Relaxed surfaces of SbLi3O4 (I-43m)

Miller indices refer to the conventional cell with roughly a = 8.5 Å. A slab's termination, or an adsorbate's site, needn't be the most stable one. Unless it was free, the lattice is the bulk crystal's, which may come from another functional.

A (100) slab (36 Li, 48 O and 12 Sb atoms), relaxed in r2SCAN:
96
Lattice="8.4463 0 0 0 8.4463 0 0 0 25.3119" pbc="T T F"
O 7.549 0.897 7.206
Li 3.184 3.184 7.212
Li 5.263 5.263 7.212
O 0.897 7.549 7.206
O 3 0.988 7.264
O 0.988 3 7.264
O 7.458 5.446 7.264
O 5.446 7.458 7.264
Li 5.06 1.025 7.355
Li 7.421 3.386 7.355
Li 1.025 5.06 7.355
Li 3.386 7.421 7.355
Sb 1.101 1.101 7.526
O 5.258 3.188 7.465
O 3.188 5.258 7.465
Sb 7.346 7.346 7.526
O 1.045 1.045 9.432
Sb 5.394 3.052 9.363
Sb 3.052 5.394 9.363
O 7.401 7.401 9.432
Li 3.176 0.818 9.536
O 5.243 1.153 9.504
Li 0.818 3.176 9.536
O 7.293 3.203 9.504
O 1.153 5.243 9.504
Li 7.628 5.27 9.536
O 3.203 7.293 9.504
Li 5.27 7.628 9.536
O 3.283 3.283 9.596
O 5.163 5.163 9.596
Li 7.425 1.021 9.736
Li 1.021 7.425 9.736
Li 1.021 1.021 11.377
Li 7.425 7.425 11.377
O 5.156 3.29 11.462
O 3.29 5.156 11.462
Li 5.248 0.82 11.574
O 3.2 1.157 11.576
O 1.157 3.2 11.576
Li 7.626 3.199 11.574
Li 0.82 5.248 11.574
O 7.289 5.247 11.576
O 5.247 7.289 11.576
Li 3.199 7.626 11.574
O 7.418 1.029 11.713
Sb 3.055 3.055 11.701
Sb 5.391 5.391 11.701
O 1.029 7.418 11.713
Sb 7.278 1.168 13.611
O 3.195 3.195 13.599
O 5.252 5.252 13.599
Sb 1.168 7.278 13.611
Li 3.403 1.024 13.738
O 5.38 1.024 13.736
O 7.423 3.066 13.736
Li 1.024 3.403 13.738
Li 7.422 5.043 13.738
O 1.024 5.38 13.736
O 3.066 7.423 13.736
Li 5.043 7.422 13.738
O 0.933 0.933 13.85
O 7.513 7.513 13.85
Li 5.245 3.202 13.935
Li 3.202 5.245 13.935
Li 3.202 3.202 15.576
Li 5.244 5.244 15.576
O 7.507 0.94 15.716
O 0.94 7.507 15.716
O 3.07 1.02 15.807
Li 5.041 1.047 15.776
O 1.02 3.07 15.807
Li 7.399 3.405 15.776
Li 1.047 5.041 15.776
O 7.426 5.376 15.807
Li 3.405 7.399 15.776
O 5.376 7.426 15.807
Sb 1.171 1.171 15.949
O 5.269 3.178 15.88
O 3.178 5.269 15.88
Sb 7.276 7.276 15.949
O 1.035 1.035 17.847
Sb 5.324 3.123 17.786
Sb 3.123 5.324 17.786
O 7.412 7.412 17.847
Li 3.198 0.837 17.957
O 5.211 1.223 18.048
Li 0.837 3.198 17.957
O 7.223 3.235 18.048
O 1.223 5.211 18.048
Li 7.609 5.248 17.957
O 3.235 7.223 18.048
Li 5.248 7.609 17.957
Li 7.407 1.039 18.099
O 3.326 3.326 18.106
O 5.12 5.12 18.106
Li 1.039 7.407 18.099
